Relaxed surfaces of V13In2 (P4/mmm)

Miller indices refer to the conventional cell with roughly a = 3.0 Å, c = 24.4 Å. A slab's termination, or an adsorbate's site, needn't be the most stable one. Unless it was free, the lattice is the bulk crystal's, which may come from another functional.

A (001) slab (4 In and 26 V atoms), relaxed in r2SCAN:
30
Lattice="4.2247 0 0 0 4.3517 0 0 0 36.3225" pbc="T T F"
In 2.112 0 7.338
In 0 2.176 7.338
V 0 0 9.321
V 2.112 2.176 9.321
V 2.112 0 10.733
V 0 2.176 10.733
V 0 0 12.179
V 2.112 2.176 12.179
V 2.112 0 13.701
V 0 2.176 13.701
V 0 0 15.187
V 2.112 2.176 15.187
V 2.112 0 16.642
V 0 2.176 16.642
V 0 0 18.161
V 2.112 2.176 18.161
V 2.112 0 19.68
V 0 2.176 19.68
V 0 0 21.136
V 2.112 2.176 21.136
V 2.112 0 22.621
V 0 2.176 22.621
V 0 0 24.144
V 2.112 2.176 24.144
V 2.112 0 25.59
V 0 2.176 25.59
V 0 0 27.001
V 2.112 2.176 27.001
In 2.112 0 28.984
In 0 2.176 28.984

A (110) slab (20 In and 130 V atoms), relaxed in r2SCAN:
150
Lattice="4.2247 0 0 0 49.4015 0 0 0 23.2635" pbc="T T F"
In 2.112 10.881 7.158
In 2.112 13.819 7.158
In 2.112 35.582 7.158
In 2.112 38.52 7.158
V 0 0 7.44
V 2.112 4.454 7.39
V 2.112 7.417 7.423
V 0 8.846 7.397
V 0 15.855 7.397
V 2.112 17.284 7.423
V 2.112 20.247 7.39
V 0 24.701 7.44
V 2.112 29.155 7.39
V 2.112 32.118 7.423
V 0 33.547 7.397
V 0 40.555 7.397
V 2.112 41.985 7.423
V 2.112 44.948 7.39
V 2.112 1.521 7.518
V 0 2.973 7.525
V 0 5.987 7.464
V 0 18.713 7.464
V 0 21.728 7.525
V 2.112 23.18 7.518
V 2.112 26.222 7.518
V 0 27.674 7.525
V 0 30.688 7.464
V 0 43.414 7.464
V 0 46.428 7.525
V 2.112 47.881 7.518
V 2.112 8.926 9.388
In 0 10.907 9.431
In 0 13.794 9.431
V 2.112 15.775 9.388
V 2.112 33.627 9.388
In 0 35.608 9.431
In 0 38.494 9.431
V 2.112 40.476 9.388
V 2.112 0 9.545
V 0 1.51 9.538
V 2.112 3.009 9.539
V 0 4.491 9.545
V 2.112 6.021 9.527
V 0 7.486 9.497
V 0 17.214 9.497
V 2.112 18.68 9.527
V 0 20.21 9.545
V 2.112 21.692 9.539
V 0 23.191 9.538
V 2.112 24.701 9.545
V 0 26.21 9.538
V 2.112 27.71 9.539
V 0 29.192 9.545
V 2.112 30.722 9.527
V 0 32.187 9.497
V 0 41.915 9.497
V 2.112 43.38 9.527
V 0 44.91 9.545
V 2.112 46.393 9.539
V 0 47.892 9.538
V 0 0 11.632
V 2.112 1.501 11.632
V 0 3.015 11.632
V 2.112 4.517 11.632
V 0 6.049 11.632
V 2.112 7.55 11.632
V 0 8.914 11.632
In 2.112 10.879 11.632
In 2.112 13.822 11.632
V 0 15.786 11.632
V 2.112 17.151 11.632
V 0 18.652 11.632
V 2.112 20.184 11.632
V 0 21.686 11.632
V 2.112 23.2 11.632
V 0 24.701 11.632
V 2.112 26.201 11.632
V 0 27.716 11.632
V 2.112 29.217 11.632
V 0 30.75 11.632
V 2.112 32.251 11.632
V 0 33.615 11.632
In 2.112 35.579 11.632
In 2.112 38.523 11.632
V 0 40.487 11.632
V 2.112 41.851 11.632
V 0 43.353 11.632
V 2.112 44.885 11.632
V 0 46.387 11.632
V 2.112 47.901 11.632
V 2.112 0 13.718
V 0 1.51 13.725
V 2.112 3.009 13.725
V 0 4.491 13.719
V 2.112 6.021 13.737
V 2.112 18.68 13.737
V 0 20.21 13.719
V 2.112 21.692 13.725
V 0 23.191 13.725
V 2.112 24.701 13.718
V 0 26.21 13.725
V 2.112 27.71 13.725
V 0 29.192 13.719
V 2.112 30.722 13.737
V 2.112 43.38 13.737
V 0 44.91 13.719
V 2.112 46.393 13.725
V 0 47.892 13.725
V 0 7.486 13.766
In 0 10.907 13.832
In 0 13.794 13.832
V 0 17.214 13.766
V 0 32.187 13.766
In 0 35.608 13.832
In 0 38.494 13.832
V 0 41.915 13.766
V 2.112 8.926 13.876
V 2.112 15.775 13.876
V 2.112 33.627 13.876
V 2.112 40.476 13.876
V 2.112 1.521 15.745
V 0 2.973 15.739
V 0 21.728 15.739
V 2.112 23.18 15.745
V 2.112 26.222 15.745
V 0 27.674 15.739
V 0 46.428 15.739
V 2.112 47.881 15.745
V 0 0 15.823
V 0 5.987 15.8
V 2.112 7.417 15.84
V 2.112 17.284 15.84
V 0 18.713 15.8
V 0 24.701 15.823
V 0 30.688 15.8
V 2.112 32.118 15.84
V 2.112 41.985 15.84
V 0 43.414 15.8
V 2.112 4.454 15.873
V 0 8.846 15.866
V 0 15.855 15.866
V 2.112 20.247 15.873
V 2.112 29.155 15.873
V 0 33.547 15.866
V 0 40.555 15.866
V 2.112 44.948 15.873
In 2.112 10.881 16.106
In 2.112 13.819 16.106
In 2.112 35.582 16.106
In 2.112 38.52 16.106

A (102) slab (16 In and 104 V atoms), relaxed in r2SCAN with the first 60 atoms held:
120
Lattice="6.0651 0 0 -2.8529 25.4339 0 0 0 28.7562" pbc="T T F"
V -0.18 7.175 11.512
V 2.853 7.175 11.512
V -0.09 20.383 11.632
V 2.943 20.383 11.632
V 1.292 2.521 11.93
V 4.324 2.521 11.93
V -1.651 15.665 12.035
V 1.382 15.665 12.035
V -0.09 23.266 12.34
V 2.943 23.266 12.34
V 1.292 5.434 12.645
V 4.324 5.434 12.645
V -1.651 18.578 12.75
V 1.382 18.578 12.75
V 2.763 0.716 13.047
V 5.796 0.716 13.047
V -0.18 13.923 13.168
V 2.853 13.923 13.168
In 1.292 8.761 13.461
In 4.324 8.761 13.461
V -1.651 21.433 13.45
V 1.382 21.433 13.45
V -0.269 3.667 13.772
V 2.763 3.667 13.772
V -0.18 16.709 13.851
V 2.853 16.709 13.851
In 1.292 11.615 14.162
In 4.324 11.615 14.162
V -1.651 24.377 14.173
V 1.382 24.377 14.173
V -0.269 6.453 14.455
V 2.763 6.453 14.455
V -0.18 19.66 14.576
V 2.853 19.66 14.576
V 1.202 1.798 14.874
V 4.234 1.798 14.874
V 1.292 14.943 14.978
V 4.324 14.943 14.978
V -0.18 22.544 15.283
V 2.853 22.544 15.283
V 1.202 4.711 15.588
V 4.234 4.711 15.588
V -1.741 17.855 15.693
V 1.292 17.855 15.693
V -0.18 25.427 15.991
V 2.853 25.427 15.991
V -0.269 13.201 16.112
V 2.763 13.201 16.112
In 1.202 8.039 16.405
In 4.234 8.039 16.405
V -1.741 20.711 16.394
V 1.292 20.711 16.394
V 2.673 2.944 16.715
V 5.706 2.944 16.715
V -0.269 15.987 16.795
V 2.763 15.987 16.795
In 1.202 10.892 17.106
In 4.234 10.892 17.106
V -1.741 23.654 17.117
V 1.292 23.654 17.117
V -0.108 15.751 7.265
V 2.924 15.751 7.265
In 1.404 13.452 8.064
In 4.437 13.452 8.064
V -0.061 18.264 8.116
V 2.972 18.264 8.116
V -0.075 21.128 8.833
V 2.957 21.128 8.833
V -1.606 16.515 9.116
V 1.426 16.515 9.116
V -0.043 23.977 9.537
V 2.99 23.977 9.537
V -1.609 19.335 9.851
V 1.423 19.335 9.851
V 2.825 1.405 10.234
V 5.857 1.405 10.234
V -0.115 14.735 10.209
V 2.918 14.735 10.209
In 1.336 9.476 10.496
In 4.368 9.476 10.496
V -1.589 22.175 10.535
V 1.444 22.175 10.535
V -0.101 17.509 10.942
V 2.931 17.509 10.942
V -0.208 4.394 10.964
V 2.824 4.394 10.964
In 1.373 12.386 11.062
In 4.406 12.386 11.062
V -1.575 25.106 11.255
V 1.457 25.106 11.255
V -0.332 5.726 17.343
V 2.701 5.726 17.343
V -0.258 18.943 17.499
V 2.775 18.943 17.499
V 1.107 1.075 17.794
V 4.14 1.075 17.794
V 1.209 14.306 17.837
V 4.242 14.306 17.837
V -0.229 21.818 18.196
V 2.804 21.818 18.196
V -1.817 17.145 18.506
V 1.216 17.145 18.506
V 1.143 3.998 18.586
V 4.176 3.998 18.586
V -0.258 24.684 18.899
V 2.774 24.684 18.899
V -1.788 20.011 19.199
V 1.245 20.011 19.199
In 1.174 7.085 19.433
In 4.207 7.085 19.433
V 2.635 2.167 19.586
V 5.667 2.167 19.586
V -1.789 22.944 19.923
V 1.244 22.944 19.923
V -0.362 4.876 20.402
V 2.67 4.876 20.402
V 1.036 0.331 20.634
V 4.068 0.331 20.634
V 1.144 2.977 21.337
V 4.177 2.977 21.337

A (111) slab (12 In and 78 V atoms), relaxed in r2SCAN with the first 32 atoms held:
90
Lattice="4.2247 0 0 -2.1123 24.7964 0 0 0 27.307" pbc="T T F"
In 0 10.266 11.357
In 0 13.193 11.615
V 2.112 15.191 11.791
V 0 16.607 11.916
V 2.112 18.048 12.043
V 0 19.594 12.179
V 2.112 21.075 12.309
V 0 22.523 12.437
V 2.112 24.033 12.57
V 2.112 0.746 12.703
V 0 2.194 12.83
V 2.112 3.675 12.961
V 0 5.221 13.097
V 2.112 6.662 13.224
V 0 8.078 13.349
In 2.112 10.076 13.525
In 2.112 13.002 13.782
V 0 15 13.958
V 2.112 16.416 14.083
V 0 17.857 14.21
V 2.112 19.403 14.346
V 0 20.884 14.477
V 2.112 22.332 14.604
V 0 23.842 14.737
V 0 0.555 14.87
V 2.112 2.003 14.998
V 0 3.484 15.128
V 2.112 5.03 15.264
V 0 6.471 15.391
V 2.112 7.887 15.516
In 0 9.885 15.692
In 0 12.812 15.95
In 0 13.915 7.041
V 2.112 15.702 7.555
V 0 17.166 7.743
V 2.112 18.502 7.921
V 0 20.033 7.965
V 2.112 21.511 8.211
V 0 22.928 8.34
V 2.112 24.447 8.374
V 2.112 1.147 8.598
V 0 2.582 8.696
V 2.112 4.058 8.699
V 0 5.582 8.932
V 2.112 7.057 8.979
V 0 8.431 9.133
In 2.112 10.419 9.065
In 2.112 13.338 9.319
V 0 15.37 9.618
V 2.112 16.811 9.783
V 0 18.287 9.936
V 2.112 19.785 10.099
V 0 21.266 10.215
V 2.112 22.751 10.346
V 0 24.24 10.494
V 0 0.947 10.602
V 2.112 2.427 10.733
V 0 3.885 10.859
V 2.112 5.401 10.961
V 0 6.865 11.089
V 2.112 8.286 11.138
V 2.112 14.792 16.169
V 0 16.213 16.218
V 2.112 17.677 16.346
V 0 19.193 16.448
V 2.112 20.651 16.574
V 0 22.131 16.705
V 2.112 23.635 16.813
V 2.112 0.328 16.961
V 0 1.812 17.092
V 2.112 3.294 17.208
V 0 4.792 17.371
V 2.112 6.267 17.523
V 0 7.708 17.69
In 2.112 9.74 17.988
In 2.112 12.659 18.242
V 0 14.647 18.174
V 2.112 16.021 18.328
V 0 17.496 18.375
V 2.112 19.02 18.609
V 0 20.496 18.611
V 2.112 21.931 18.709
V 0 23.429 18.932
V 0 0.152 18.966
V 2.112 1.568 19.098
V 0 3.046 19.343
V 2.112 4.576 19.386
V 0 5.913 19.562
V 2.112 7.376 19.753
In 0 9.163 20.267

A (100) slab (16 In and 104 V atoms), relaxed in r2SCAN with the first 60 atoms held:
120
Lattice="6.0651 0 0 -3.0326 24.7008 0 0 0 25.1693" pbc="T T F"
V 2.943 0 10.311
V 5.975 0 10.311
V -0.09 2.969 10.311
V 2.943 2.969 10.311
V -0.09 6.008 10.311
V 2.943 6.008 10.311
V -0.09 8.876 10.311
V 2.943 8.876 10.311
V -0.09 15.824 10.311
V 2.943 15.824 10.311
V -0.09 18.693 10.311
V 2.943 18.693 10.311
V -0.09 21.732 10.311
V 2.943 21.732 10.311
V 1.382 1.516 11.827
V 4.414 1.516 11.827
V 1.382 4.456 11.827
V 4.414 4.456 11.827
V 1.382 7.455 11.827
V 4.414 7.455 11.827
In 1.382 10.881 11.827
In 4.414 10.881 11.827
In -1.651 13.82 11.827
In 1.382 13.82 11.827
V -1.651 17.246 11.827
V 1.382 17.246 11.827
V -1.651 20.245 11.827
V 1.382 20.245 11.827
V -1.651 23.185 11.827
V 1.382 23.185 11.827
V 2.853 0 13.342
V 5.885 0 13.342
V -0.18 2.969 13.342
V 2.853 2.969 13.342
V -0.18 6.008 13.342
V 2.853 6.008 13.342
V -0.18 8.876 13.342
V 2.853 8.876 13.342
V -0.18 15.824 13.342
V 2.853 15.824 13.342
V -0.18 18.693 13.342
V 2.853 18.693 13.342
V -0.18 21.732 13.342
V 2.853 21.732 13.342
V 1.292 1.516 14.858
V 4.324 1.516 14.858
V 1.292 4.456 14.858
V 4.324 4.456 14.858
V 1.292 7.455 14.858
V 4.324 7.455 14.858
In 1.292 10.881 14.858
In 4.324 10.881 14.858
In 1.292 13.82 14.858
In 4.324 13.82 14.858
V -1.741 17.246 14.858
V 1.292 17.246 14.858
V -1.741 20.245 14.858
V 1.292 20.245 14.858
V -1.741 23.185 14.858
V 1.292 23.185 14.858
V 2.981 0 7.43
V 6.014 0 7.43
V -0.071 2.975 7.435
V 2.961 2.975 7.435
V -0.068 5.988 7.415
V 2.964 5.988 7.415
V -0.076 8.767 7.355
V 2.957 8.767 7.355
V -0.076 15.934 7.355
V 2.957 15.934 7.355
V -0.068 18.713 7.415
V 2.964 18.713 7.415
V -0.071 21.726 7.435
V 2.961 21.726 7.435
In 1.431 10.875 8.669
In 4.464 10.875 8.669
In -1.601 13.825 8.669
In 1.431 13.825 8.669
V 1.447 1.517 8.819
V 4.479 1.517 8.819
V 1.427 4.466 8.831
V 4.46 4.466 8.831
V 1.442 7.423 8.809
V 4.474 7.423 8.809
V -1.591 17.278 8.809
V 1.442 17.278 8.809
V -1.605 20.235 8.831
V 1.427 20.235 8.831
V -1.586 23.184 8.819
V 1.447 23.184 8.819
V 2.806 0 16.343
V 5.838 0 16.343
V -0.255 2.963 16.352
V 2.777 2.963 16.352
V -0.254 6.006 16.355
V 2.778 6.006 16.355
V -0.227 8.882 16.376
V 2.806 8.882 16.376
V -0.227 15.819 16.376
V 2.806 15.819 16.376
V -0.254 18.695 16.355
V 2.778 18.695 16.355
V -0.255 21.738 16.352
V 2.777 21.738 16.352
V 1.246 1.516 17.749
V 4.279 1.516 17.749
V -1.786 23.185 17.749
V 1.246 23.185 17.749
V 1.225 4.474 17.752
V 4.258 4.474 17.752
V 1.236 7.387 17.776
V 4.269 7.387 17.776
V -1.796 17.314 17.776
V 1.236 17.314 17.776
V -1.807 20.227 17.752
V 1.225 20.227 17.752
In 1.265 10.833 17.941
In 4.297 10.833 17.941
In 1.265 13.867 17.941
In 4.297 13.867 17.941

A (101) slab (16 In and 104 V atoms), relaxed in r2SCAN with the first 46 atoms held:
120
Lattice="6.0651 0 0 0.0898 24.8861 0 0 0 27.0795" pbc="T T F"
V 2.943 24.148 11.37
V 5.975 24.148 11.37
In 1.382 13.163 11.549
In 4.414 13.163 11.549
V 2.853 2.208 11.731
V 5.885 2.208 11.731
V 1.382 16.564 11.966
V 4.414 16.564 11.966
V 2.853 5.224 12.102
V 5.885 5.224 12.102
V 1.382 19.541 12.331
V 4.414 19.541 12.331
V 2.853 8.072 12.451
V 5.885 8.072 12.451
V 1.382 22.459 12.69
V 4.414 22.459 12.69
V 1.292 0.581 13.059
V 4.324 0.581 13.059
V 2.853 14.968 13.297
V 5.885 14.968 13.297
V 1.292 3.499 13.417
V 4.324 3.499 13.417
V 2.853 17.816 13.647
V 5.885 17.816 13.647
V 1.292 6.476 13.782
V 4.324 6.476 13.782
V 2.853 20.832 14.017
V 5.885 20.832 14.017
In 1.292 9.877 14.2
In 4.324 9.877 14.2
V 2.853 23.778 14.378
V 5.885 23.778 14.378
In 1.292 12.794 14.557
In 4.324 12.794 14.557
V 2.763 1.839 14.74
V 5.796 1.839 14.74
V 1.292 16.195 14.975
V 4.324 16.195 14.975
V 2.763 4.855 15.11
V 5.796 4.855 15.11
V 1.292 19.171 15.34
V 4.324 19.171 15.34
V 2.763 7.703 15.46
V 5.796 7.703 15.46
V 1.292 22.09 15.698
V 4.324 22.09 15.698
V 2.938 15.821 7.392
V 5.97 15.821 7.392
V 2.945 18.573 7.771
V 5.978 18.573 7.771
In 1.355 10.593 8.12
In 4.387 10.593 8.12
V 2.956 21.571 8.152
V 5.989 21.571 8.152
In 1.412 13.536 8.386
In 4.445 13.536 8.386
V 2.979 24.509 8.515
V 6.012 24.509 8.515
V 2.873 2.576 8.88
V 5.905 2.576 8.88
V 1.422 16.992 8.988
V 4.455 16.992 8.988
V 2.878 5.613 9.228
V 5.91 5.613 9.228
V 2.869 8.416 9.406
V 5.901 8.416 9.406
V 1.419 19.912 9.357
V 4.451 19.912 9.357
V 1.444 22.83 9.71
V 4.476 22.83 9.71
V 1.357 0.957 10.075
V 4.389 0.957 10.075
V 2.923 15.328 10.245
V 5.956 15.328 10.245
V 1.338 3.897 10.442
V 4.371 3.897 10.442
V 2.93 18.235 10.663
V 5.962 18.235 10.663
V 1.35 6.85 10.767
V 4.382 6.85 10.767
V 2.943 21.182 11.012
V 5.976 21.182 11.012
In 1.34 10.229 11.153
In 4.373 10.229 11.153
V 1.193 0.173 16.056
V 4.226 0.173 16.056
V 2.805 14.607 16.291
V 5.837 14.607 16.291
V 1.188 3.118 16.406
V 4.22 3.118 16.406
V 2.778 17.453 16.639
V 5.81 17.453 16.639
V 1.208 6.107 16.821
V 4.241 6.107 16.821
V 2.779 20.463 17.004
V 5.811 20.463 17.004
In 1.22 9.535 17.352
In 4.253 9.535 17.352
V 2.802 23.392 17.357
V 5.835 23.392 17.357
In 1.263 12.509 17.613
In 4.295 12.509 17.613
V 2.675 1.428 17.706
V 5.707 1.428 17.706
V 1.241 15.91 17.879
V 4.274 15.91 17.879
V 2.701 4.427 18.058
V 5.734 4.427 18.058
V 1.227 18.799 18.215
V 4.26 18.799 18.215
V 2.718 7.283 18.427
V 5.751 7.283 18.427
V 1.253 21.72 18.569
V 4.286 21.72 18.569
V 1.239 24.727 18.937
V 4.271 24.727 18.937
V 1.129 2.728 19.305
V 4.161 2.728 19.305
V 1.192 5.469 19.684
V 4.225 5.469 19.684

A (103) slab (16 In and 104 V atoms), relaxed in r2SCAN with the first 70 atoms held:
120
Lattice="6.0651 0 0 0.2695 26.3215 0 0 0 30.1581" pbc="T T F"
V 1.292 13.566 12.038
V 4.324 13.566 12.038
V 2.853 18.299 12.165
V 5.885 18.299 12.165
V 1.382 23.031 12.293
V 4.414 23.031 12.293
V 2.673 1.449 12.422
V 5.706 1.449 12.422
In 1.202 6.546 12.684
In 4.234 6.546 12.684
V 2.763 11.708 12.969
V 5.796 11.708 12.969
V 1.292 16.381 13.074
V 4.324 16.381 13.074
V 2.853 21.085 13.191
V 5.885 21.085 13.191
V 1.382 25.79 13.308
V 4.414 25.79 13.308
V 2.673 4.141 13.413
V 5.706 4.141 13.413
In 1.202 9.303 13.699
In 4.234 9.303 13.699
V 2.763 14.4 13.96
V 5.796 14.4 13.96
V 1.292 19.139 14.09
V 4.324 19.139 14.09
V 2.853 23.871 14.217
V 5.885 23.871 14.217
V 1.112 2.283 14.344
V 4.145 2.283 14.344
V 1.202 12.519 14.883
V 4.234 12.519 14.883
V 2.763 17.252 15.01
V 5.796 17.252 15.01
V 1.292 21.984 15.137
V 4.324 21.984 15.137
V 2.583 0.402 15.267
V 5.616 0.402 15.267
In 1.112 5.499 15.528
In 4.145 5.499 15.528
V 2.673 10.661 15.814
V 5.706 10.661 15.814
V 1.202 15.333 15.919
V 4.234 15.333 15.919
V 2.763 20.038 16.036
V 5.796 20.038 16.036
V 1.292 24.743 16.153
V 4.324 24.743 16.153
V 2.583 3.094 16.258
V 5.616 3.094 16.258
In 1.112 8.256 16.543
In 4.145 8.256 16.543
V 2.673 13.353 16.805
V 5.706 13.353 16.805
V 1.202 18.092 16.934
V 4.234 18.092 16.934
V 2.763 22.824 17.061
V 5.796 22.824 17.061
V 1.022 1.236 17.189
V 4.055 1.236 17.189
V 1.112 11.472 17.727
V 4.145 11.472 17.727
V 2.673 16.205 17.855
V 5.706 16.205 17.855
V 1.202 20.937 17.982
V 4.234 20.937 17.982
V 2.763 25.676 18.111
V 5.796 25.676 18.111
In 1.022 4.451 18.373
In 4.055 4.451 18.373
V 2.826 14.219 7.277
V 5.858 14.219 7.277
In 1.305 11.848 7.779
In 4.338 11.848 7.779
V 2.88 16.597 8.434
V 5.912 16.597 8.434
V 1.33 14.729 9.22
V 4.362 14.729 9.22
V 2.87 19.34 9.465
V 5.903 19.34 9.465
V 2.819 12.858 10.064
V 5.851 12.858 10.064
V 1.333 17.449 10.282
V 4.366 17.449 10.282
V 2.91 22.097 10.472
V 5.943 22.097 10.472
In 1.276 10.55 10.805
In 4.309 10.55 10.805
V 2.84 15.51 11.161
V 5.873 15.51 11.161
V 1.357 20.2 11.274
V 4.389 20.2 11.274
V 2.931 24.88 11.498
V 5.963 24.88 11.498
V 1.118 14.292 18.627
V 4.15 14.292 18.627
V 2.711 18.992 18.848
V 5.744 18.992 18.848
V 1.195 23.703 18.975
V 4.228 23.703 18.975
V 2.522 2.061 19.077
V 5.555 2.061 19.077
V 1.148 17.083 19.649
V 4.18 17.083 19.649
V 2.681 21.764 19.866
V 5.713 21.764 19.866
V 0.959 0.203 20.086
V 3.991 0.203 20.086
V 1.152 19.921 20.692
V 4.185 19.921 20.692
V 2.72 24.589 20.879
V 5.753 24.589 20.879
In 0.994 3.165 21.331
In 4.026 3.165 21.331
V 1.123 22.64 21.712
V 4.156 22.64 21.712
V 2.495 0.867 21.994
V 5.528 0.867 21.994
V 1.226 25.194 22.709
V 4.258 25.194 22.709

A (101) slab (16 In and 104 V atoms), relaxed in r2SCAN with the first 48 atoms held:
120
Lattice="6.0651 0 0 0.0898 24.8861 0 0 0 26.2254" pbc="T T F"
V 2.943 18.185 10.877
V 5.975 18.185 10.877
V 1.382 6.845 11.012
V 4.414 6.845 11.012
V 2.943 21.201 11.247
V 5.975 21.201 11.247
In 1.382 10.246 11.429
In 4.414 10.246 11.429
V 2.943 24.148 11.608
V 5.975 24.148 11.608
In 1.382 13.163 11.787
In 4.414 13.163 11.787
V 2.853 2.208 11.97
V 5.885 2.208 11.97
V 1.382 16.564 12.205
V 4.414 16.564 12.205
V 2.853 5.224 12.34
V 5.885 5.224 12.34
V 1.382 19.541 12.57
V 4.414 19.541 12.57
V 2.853 8.072 12.69
V 5.885 8.072 12.69
V 1.382 22.459 12.928
V 4.414 22.459 12.928
V 1.292 0.581 13.297
V 4.324 0.581 13.297
V 2.853 14.968 13.536
V 5.885 14.968 13.536
V 1.292 3.499 13.655
V 4.324 3.499 13.655
V 2.853 17.816 13.885
V 5.885 17.816 13.885
V 1.292 6.476 14.021
V 4.324 6.476 14.021
V 2.853 20.832 14.255
V 5.885 20.832 14.255
In 1.292 9.877 14.438
In 4.324 9.877 14.438
V 2.853 23.778 14.617
V 5.885 23.778 14.617
In 1.292 12.794 14.796
In 4.324 12.794 14.796
V 2.763 1.839 14.979
V 5.796 1.839 14.979
V 1.292 16.195 15.213
V 4.324 16.195 15.213
V 2.763 4.855 15.349
V 5.796 4.855 15.349
V 1.489 1.434 7.413
V 4.521 1.434 7.413
V 2.939 15.777 7.63
V 5.971 15.777 7.63
V 1.489 4.224 7.775
V 4.521 4.224 7.775
V 2.963 18.556 8.003
V 5.995 18.556 8.003
V 1.466 7.114 8.101
V 4.499 7.114 8.101
In 1.41 10.516 8.364
In 4.443 10.516 8.364
V 2.917 21.56 8.392
V 5.949 21.56 8.392
In 1.415 13.476 8.607
In 4.448 13.476 8.607
V 3.071 24.498 8.681
V 6.104 24.498 8.681
V 2.97 2.561 9.019
V 6.002 2.561 9.019
V 1.433 16.961 9.209
V 4.465 16.961 9.209
V 2.949 5.589 9.356
V 5.981 5.589 9.356
V 1.416 19.897 9.594
V 4.449 19.897 9.594
V 2.899 8.429 9.692
V 5.932 8.429 9.692
V 1.446 22.824 9.941
V 4.479 22.824 9.941
V 1.399 0.925 10.298
V 4.432 0.925 10.298
V 2.926 15.3 10.468
V 5.958 15.3 10.468
V 1.402 3.885 10.663
V 4.434 3.885 10.663
V 1.272 19.155 15.562
V 4.304 19.155 15.562
V 2.78 7.74 15.758
V 5.813 7.74 15.758
V 1.274 22.115 15.928
V 4.307 22.115 15.928
V 1.227 0.216 16.285
V 4.259 0.216 16.285
V 2.806 14.611 16.533
V 5.839 14.611 16.533
V 1.257 3.143 16.631
V 4.289 3.143 16.631
V 2.757 17.451 16.87
V 5.79 17.451 16.87
V 1.24 6.079 17.017
V 4.273 6.079 17.017
V 2.736 20.479 17.207
V 5.769 20.479 17.207
V 2.724 23.428 17.544
V 5.757 23.428 17.544
In 1.258 9.564 17.618
In 4.29 9.564 17.618
V 2.789 1.48 17.834
V 5.822 1.48 17.834
In 1.263 12.524 17.861
In 4.296 12.524 17.861
V 1.207 15.926 18.124
V 4.239 15.926 18.124
V 2.743 4.484 18.223
V 5.776 4.484 18.223
V 1.184 18.816 18.451
V 4.217 18.816 18.451
V 2.767 7.263 18.596
V 5.8 7.263 18.596
V 1.185 21.606 18.813
V 4.217 21.606 18.813

A (113) slab (12 In and 78 V atoms), relaxed in r2SCAN with the first 54 atoms held:
90
Lattice="4.2247 0 0 -2.1123 25.5487 0 0 0 30.6385" pbc="T T F"
V 0 3.585 11.595
V 2.112 21.304 11.777
V 2.112 4.984 11.965
V 2.112 13.631 12
V 0 22.769 12.164
V 0 6.358 12.328
V 0 15.006 12.363
V 2.112 24.234 12.551
V 2.112 16.405 12.732
In 2.112 8.296 12.84
V 2.112 0.091 12.922
V 0 17.906 13.129
V 0 1.528 13.302
V 2.112 19.343 13.509
In 2.112 11.137 13.591
V 2.112 3.029 13.699
V 0 20.748 13.88
V 0 4.428 14.068
V 0 13.076 14.103
V 2.112 22.213 14.267
V 2.112 5.802 14.432
V 2.112 14.45 14.466
V 0 23.678 14.655
V 0 15.849 14.836
In 0 7.74 14.944
V 2.112 25.084 15.026
V 2.112 17.35 15.233
V 2.112 0.972 15.406
V 0 18.787 15.613
In 0 10.581 15.695
V 0 2.473 15.802
V 2.112 20.192 15.984
V 2.112 3.872 16.172
V 2.112 12.52 16.207
V 0 21.657 16.371
V 0 5.246 16.535
V 0 13.894 16.57
V 2.112 23.122 16.758
V 2.112 15.293 16.94
In 2.112 7.185 17.048
V 0 24.528 17.13
V 0 16.794 17.336
V 0 0.416 17.509
V 2.112 18.231 17.716
In 2.112 10.025 17.798
V 2.112 1.917 17.906
V 0 19.636 18.088
V 0 3.316 18.276
V 0 11.964 18.311
V 2.112 21.101 18.475
V 2.112 4.69 18.639
V 2.112 13.338 18.674
V 0 22.567 18.862
V 0 14.737 19.043
In 0 13.22 7.05
V 2.112 14.904 7.838
V 0 16.25 8.337
V 2.112 17.593 8.718
V 0 19.042 9.014
In 2.112 12.469 9.311
V 2.112 20.437 9.399
V 0 21.859 9.838
V 0 14.271 9.86
V 2.112 23.244 10.184
V 2.112 15.6 10.291
V 0 24.807 10.541
V 0 16.999 10.707
V 0 0.593 10.943
V 2.112 18.446 11.114
V 2.112 2.079 11.275
In 0 11.834 11.46
V 0 19.877 11.464
In 0 6.489 19.179
V 2.112 23.994 19.174
V 2.112 16.242 19.364
V 0 25.425 19.524
V 0 17.731 19.701
V 0 1.323 19.932
V 2.112 19.063 20.099
V 2.112 2.723 20.348
V 0 20.629 20.454
V 0 4.052 20.778
V 2.112 22.013 20.801
V 0 23.436 21.239
In 2.112 5.853 21.328
V 2.112 24.829 21.625
V 2.112 0.731 21.92
V 0 2.073 22.303
V 2.112 3.418 22.801
In 0 5.1 23.59
